Relaxed structures from a DFT study of HCOOH adsorbed on Ir(211)

They can include metastable forms and reference structures, such as a clean host or a free molecule. Learned potentials proposed many of the starting structures, and made any amorphous part.

A slab (CH2Ir72O2), relaxed in rev-vdW-DF2 with the first 36 atoms held:
77
Lattice="10.5678 0 0 -2.1136 10.3543 0 0 0 25" pbc="T T F"
Ir 9.511 0.863 6
Ir 7.397 2.589 6
Ir 5.284 4.314 6
Ir 3.17 6.04 6
Ir 1.057 7.766 6
Ir -1.057 9.492 6
Ir 3.523 0 6.788
Ir 1.409 1.726 6.788
Ir -0.705 3.451 6.788
Ir 7.75 5.177 6.788
Ir 5.636 6.903 6.788
Ir 3.523 8.629 6.788
Ir 5.988 0.863 7.575
Ir 3.875 2.589 7.575
Ir 1.761 4.314 7.575
Ir -0.352 6.04 7.575
Ir 8.102 7.766 7.575
Ir 5.988 9.492 7.575
Ir 0 0 8.363
Ir 8.454 1.726 8.363
Ir 6.341 3.451 8.363
Ir 4.227 5.177 8.363
Ir 2.114 6.903 8.363
Ir 0 8.629 8.363
Ir 2.466 0.863 9.151
Ir 0.352 2.589 9.151
Ir 8.806 4.314 9.151
Ir 6.693 6.04 9.151
Ir 4.579 7.766 9.151
Ir 2.466 9.492 9.151
Ir 7.045 0 9.938
Ir 4.932 1.726 9.938
Ir 2.818 3.451 9.938
Ir 0.705 5.177 9.938
Ir -1.409 6.903 9.938
Ir 7.045 8.629 9.938
Ir 9.497 0.845 10.719
Ir 7.383 2.571 10.719
Ir 5.269 4.296 10.717
Ir 3.156 6.018 10.72
Ir 1.038 7.747 10.72
Ir -1.071 9.474 10.717
Ir 1.389 1.703 11.454
Ir 9.841 3.425 11.457
Ir 7.731 5.153 11.454
Ir 5.616 6.878 11.452
Ir 3.497 8.597 11.457
Ir 1.388 10.329 11.452
Ir 5.997 0.867 12.252
Ir 3.876 2.602 12.254
Ir 1.749 4.331 12.279
Ir -0.334 6.032 12.278
Ir 8.114 7.77 12.253
Ir 5.99 9.5 12.252
Ir 0 0.003 13.149
Ir 6.344 3.452 13.149
Ir 8.453 1.724 13.154
Ir 4.228 5.178 13.152
Ir 2.115 6.905 13.161
Ir 0.001 8.63 13.151
Ir 2.454 0.84 13.772
Ir 0.341 2.569 13.776
Ir 8.79 4.3 13.776
Ir 6.673 6.024 13.772
Ir 4.575 7.756 13.776
Ir 2.458 9.485 13.776
Ir 4.871 1.654 14.495
Ir 2.78 3.352 14.492
Ir 0.667 5.131 14.549
Ir 9.069 6.846 14.492
Ir 6.986 8.555 14.495
Ir 4.873 10.283 14.502
H 2.203 7.052 15.625
O 2.251 7.117 16.642
O 0.83 5.336 16.654
C 1.522 6.206 17.214
H 1.547 6.244 18.312

A slab (CH2Ir72O2), relaxed in rev-vdW-DF2 with the first 36 atoms held:
77
Lattice="10.5678 0 0 -2.1136 10.3543 0 0 0 25" pbc="T T F"
Ir 9.511 0.863 6
Ir 7.397 2.589 6
Ir 5.284 4.314 6
Ir 3.17 6.04 6
Ir 1.057 7.766 6
Ir -1.057 9.492 6
Ir 3.523 0 6.788
Ir 1.409 1.726 6.788
Ir -0.705 3.451 6.788
Ir 7.75 5.177 6.788
Ir 5.636 6.903 6.788
Ir 3.523 8.629 6.788
Ir 5.988 0.863 7.575
Ir 3.875 2.589 7.575
Ir 1.761 4.314 7.575
Ir -0.352 6.04 7.575
Ir 8.102 7.766 7.575
Ir 5.988 9.492 7.575
Ir 0 0 8.363
Ir 8.454 1.726 8.363
Ir 6.341 3.451 8.363
Ir 4.227 5.177 8.363
Ir 2.114 6.903 8.363
Ir 0 8.629 8.363
Ir 2.466 0.863 9.151
Ir 0.352 2.589 9.151
Ir 8.806 4.314 9.151
Ir 6.693 6.04 9.151
Ir 4.579 7.766 9.151
Ir 2.466 9.492 9.151
Ir 7.045 0 9.938
Ir 4.932 1.726 9.938
Ir 2.818 3.451 9.938
Ir 0.705 5.177 9.938
Ir -1.409 6.903 9.938
Ir 7.045 8.629 9.938
Ir 9.496 0.843 10.718
Ir 7.384 2.57 10.721
Ir 5.269 4.296 10.72
Ir 3.16 6.022 10.717
Ir 1.043 7.746 10.715
Ir -1.079 9.47 10.719
Ir 1.386 1.702 11.455
Ir 9.848 3.425 11.455
Ir 7.729 5.15 11.453
Ir 5.62 6.877 11.456
Ir 3.504 8.603 11.454
Ir 1.384 10.326 11.457
Ir 5.994 0.871 12.252
Ir 3.877 2.595 12.256
Ir 1.769 4.328 12.256
Ir -0.343 6.048 12.26
Ir 8.125 7.757 12.291
Ir 5.996 9.493 12.255
Ir 6.337 3.455 13.15
Ir 4.226 5.178 13.146
Ir 2.114 6.905 13.138
Ir 0.002 8.634 13.116
Ir -2.114 10.353 13.147
Ir 8.455 1.729 13.151
Ir 2.456 0.85 13.777
Ir 0.344 2.557 13.782
Ir 8.783 4.287 13.77
Ir 6.691 6.039 13.779
Ir 4.561 7.75 13.776
Ir 2.46 9.482 13.776
Ir 4.871 1.651 14.5
Ir 2.765 3.37 14.5
Ir 0.624 5.097 14.535
Ir 6.959 8.58 14.503
Ir 4.873 10.284 14.501
Ir 9.108 6.836 14.557
O -0.529 7.064 16.301
H 1.814 7.543 16.345
C 0.481 6.165 16.388
O 1.679 6.686 16.805
H 0.232 5.275 17.008

A slab (CH2Ir72O2), relaxed in rev-vdW-DF2 with the first 36 atoms held:
77
Lattice="10.5678 0 0 -2.1136 10.3543 0 0 0 25" pbc="T T F"
Ir 9.511 0.863 6
Ir 7.397 2.589 6
Ir 5.284 4.314 6
Ir 3.17 6.04 6
Ir 1.057 7.766 6
Ir -1.057 9.492 6
Ir 3.523 0 6.788
Ir 1.409 1.726 6.788
Ir -0.705 3.451 6.788
Ir 7.75 5.177 6.788
Ir 5.636 6.903 6.788
Ir 3.523 8.629 6.788
Ir 5.988 0.863 7.575
Ir 3.875 2.589 7.575
Ir 1.761 4.314 7.575
Ir -0.352 6.04 7.575
Ir 8.102 7.766 7.575
Ir 5.988 9.492 7.575
Ir 0 0 8.363
Ir 8.454 1.726 8.363
Ir 6.341 3.451 8.363
Ir 4.227 5.177 8.363
Ir 2.114 6.903 8.363
Ir 0 8.629 8.363
Ir 2.466 0.863 9.151
Ir 0.352 2.589 9.151
Ir 8.806 4.314 9.151
Ir 6.693 6.04 9.151
Ir 4.579 7.766 9.151
Ir 2.466 9.492 9.151
Ir 7.045 0 9.938
Ir 4.932 1.726 9.938
Ir 2.818 3.451 9.938
Ir 0.705 5.177 9.938
Ir -1.409 6.903 9.938
Ir 7.045 8.629 9.938
Ir 9.496 0.845 10.717
Ir 7.384 2.571 10.719
Ir 5.269 4.297 10.719
Ir 3.156 6.022 10.717
Ir 1.042 7.744 10.72
Ir -1.076 9.473 10.72
Ir 1.389 1.701 11.452
Ir 9.843 3.428 11.454
Ir 7.728 5.15 11.457
Ir 5.617 6.879 11.454
Ir 3.502 8.603 11.452
Ir 1.384 10.323 11.456
Ir 5.99 0.872 12.252
Ir 3.883 2.592 12.252
Ir 1.763 4.327 12.254
Ir -0.364 6.057 12.279
Ir 8.121 7.757 12.279
Ir 6.001 9.496 12.253
Ir 8.454 1.729 13.149
Ir 4.23 5.178 13.149
Ir 0.001 0.001 13.152
Ir 6.339 3.45 13.154
Ir 2.114 6.904 13.151
Ir 0.002 8.631 13.161
Ir 2.458 0.856 13.776
Ir 0.34 2.566 13.772
Ir 8.795 4.295 13.776
Ir 6.676 6.025 13.776
Ir 4.56 7.75 13.772
Ir 2.461 9.482 13.776
Ir 4.873 1.654 14.502
Ir 2.757 3.379 14.495
Ir 0.667 5.078 14.492
Ir 9.122 6.857 14.549
Ir 6.955 8.572 14.492
Ir 4.873 10.28 14.495
H 0.106 8.766 15.623
O 0.157 8.829 16.641
O -1.281 7.063 16.654
C -0.581 7.926 17.213
H -0.553 7.963 18.311

A slab (CH2Ir72O2), relaxed in rev-vdW-DF2 with the first 36 atoms held:
77
Lattice="10.5678 0 0 -2.1136 10.3543 0 0 0 25" pbc="T T F"
Ir 9.511 0.863 6
Ir 7.397 2.589 6
Ir 5.284 4.314 6
Ir 3.17 6.04 6
Ir 1.057 7.766 6
Ir -1.057 9.492 6
Ir 3.523 0 6.788
Ir 1.409 1.726 6.788
Ir -0.705 3.451 6.788
Ir 7.75 5.177 6.788
Ir 5.636 6.903 6.788
Ir 3.523 8.629 6.788
Ir 5.988 0.863 7.575
Ir 3.875 2.589 7.575
Ir 1.761 4.314 7.575
Ir -0.352 6.04 7.575
Ir 8.102 7.766 7.575
Ir 5.988 9.492 7.575
Ir 0 0 8.363
Ir 8.454 1.726 8.363
Ir 6.341 3.451 8.363
Ir 4.227 5.177 8.363
Ir 2.114 6.903 8.363
Ir 0 8.629 8.363
Ir 2.466 0.863 9.151
Ir 0.352 2.589 9.151
Ir 8.806 4.314 9.151
Ir 6.693 6.04 9.151
Ir 4.579 7.766 9.151
Ir 2.466 9.492 9.151
Ir 7.045 0 9.938
Ir 4.932 1.726 9.938
Ir 2.818 3.451 9.938
Ir 0.705 5.177 9.938
Ir -1.409 6.903 9.938
Ir 7.045 8.629 9.938
Ir 9.497 0.846 10.72
Ir 7.383 2.572 10.72
Ir 5.269 4.296 10.718
Ir 3.155 6.018 10.721
Ir 1.038 7.746 10.721
Ir -1.071 9.473 10.718
Ir 1.389 1.702 11.451
Ir 9.842 3.425 11.46
Ir 7.73 5.153 11.451
Ir 5.616 6.878 11.453
Ir 3.5 8.6 11.455
Ir 1.389 10.329 11.453
Ir 5.997 0.867 12.252
Ir 3.875 2.6 12.253
Ir 1.749 4.331 12.282
Ir -0.333 6.031 12.282
Ir 8.114 7.768 12.253
Ir 5.991 9.5 12.252
Ir 0 0.002 13.149
Ir 6.343 3.452 13.149
Ir 2.117 6.907 13.14
Ir 8.452 1.723 13.154
Ir 4.225 5.18 13.15
Ir 0.003 8.627 13.151
Ir 2.455 0.839 13.772
Ir 0.346 2.563 13.779
Ir 8.783 4.303 13.779
Ir 6.672 6.024 13.772
Ir 4.571 7.755 13.775
Ir 2.458 9.481 13.775
Ir 4.872 1.652 14.496
Ir 2.787 3.351 14.494
Ir 9.067 6.852 14.494
Ir 6.986 8.555 14.496
Ir 4.871 10.279 14.502
Ir 0.662 5.124 14.55
H 9.822 3.445 16.058
O 0.746 5.21 16.671
O -0.694 3.492 17.071
C 0.115 4.45 17.426
H 0.219 4.561 18.515

A slab (CH2Ir72O2), relaxed in rev-vdW-DF2 with the first 36 atoms held:
77
Lattice="10.5678 0 0 -2.1136 10.3543 0 0 0 25" pbc="T T F"
Ir 9.511 0.863 6
Ir 7.397 2.589 6
Ir 5.284 4.314 6
Ir 3.17 6.04 6
Ir 1.057 7.766 6
Ir -1.057 9.492 6
Ir 3.523 0 6.788
Ir 1.409 1.726 6.788
Ir -0.705 3.451 6.788
Ir 7.75 5.177 6.788
Ir 5.636 6.903 6.788
Ir 3.523 8.629 6.788
Ir 5.988 0.863 7.575
Ir 3.875 2.589 7.575
Ir 1.761 4.314 7.575
Ir -0.352 6.04 7.575
Ir 8.102 7.766 7.575
Ir 5.988 9.492 7.575
Ir 0 0 8.363
Ir 8.454 1.726 8.363
Ir 6.341 3.451 8.363
Ir 4.227 5.177 8.363
Ir 2.114 6.903 8.363
Ir 0 8.629 8.363
Ir 2.466 0.863 9.151
Ir 0.352 2.589 9.151
Ir 8.806 4.314 9.151
Ir 6.693 6.04 9.151
Ir 4.579 7.766 9.151
Ir 2.466 9.492 9.151
Ir 7.045 0 9.938
Ir 4.932 1.726 9.938
Ir 2.818 3.451 9.938
Ir 0.705 5.177 9.938
Ir -1.409 6.903 9.938
Ir 7.045 8.629 9.938
Ir 9.496 0.844 10.717
Ir 7.382 2.572 10.718
Ir 5.268 4.296 10.717
Ir 3.155 6.016 10.71
Ir 1.04 7.746 10.715
Ir -1.076 9.474 10.722
Ir 1.387 1.703 11.453
Ir 9.843 3.43 11.45
Ir 7.729 5.155 11.462
Ir 5.619 6.879 11.451
Ir 3.5 8.601 11.455
Ir 1.39 10.332 11.454
Ir 5.995 0.872 12.251
Ir 3.879 2.596 12.252
Ir 1.749 4.333 12.273
Ir -0.36 6.05 12.287
Ir 8.127 7.751 12.296
Ir 6.002 9.493 12.254
Ir 4.218 5.175 13.14
Ir 2.118 6.908 13.121
Ir 0.009 8.641 13.118
Ir 0.001 0.008 13.152
Ir 8.455 1.724 13.15
Ir 6.344 3.454 13.155
Ir 2.46 0.847 13.773
Ir 0.341 2.581 13.773
Ir 8.79 4.28 13.77
Ir 6.64 6.026 13.769
Ir 4.563 7.751 13.776
Ir 2.458 9.485 13.775
Ir 4.871 1.654 14.501
Ir 2.772 3.364 14.498
Ir 0.713 5.091 14.534
Ir 6.952 8.579 14.498
Ir 4.874 10.283 14.498
Ir 9.121 6.876 14.551
H 1.586 6.929 16.206
C -0.391 7.184 16.33
O 0.808 6.356 16.395
O 9.09 6.561 16.632
H -0.176 8.209 16.669
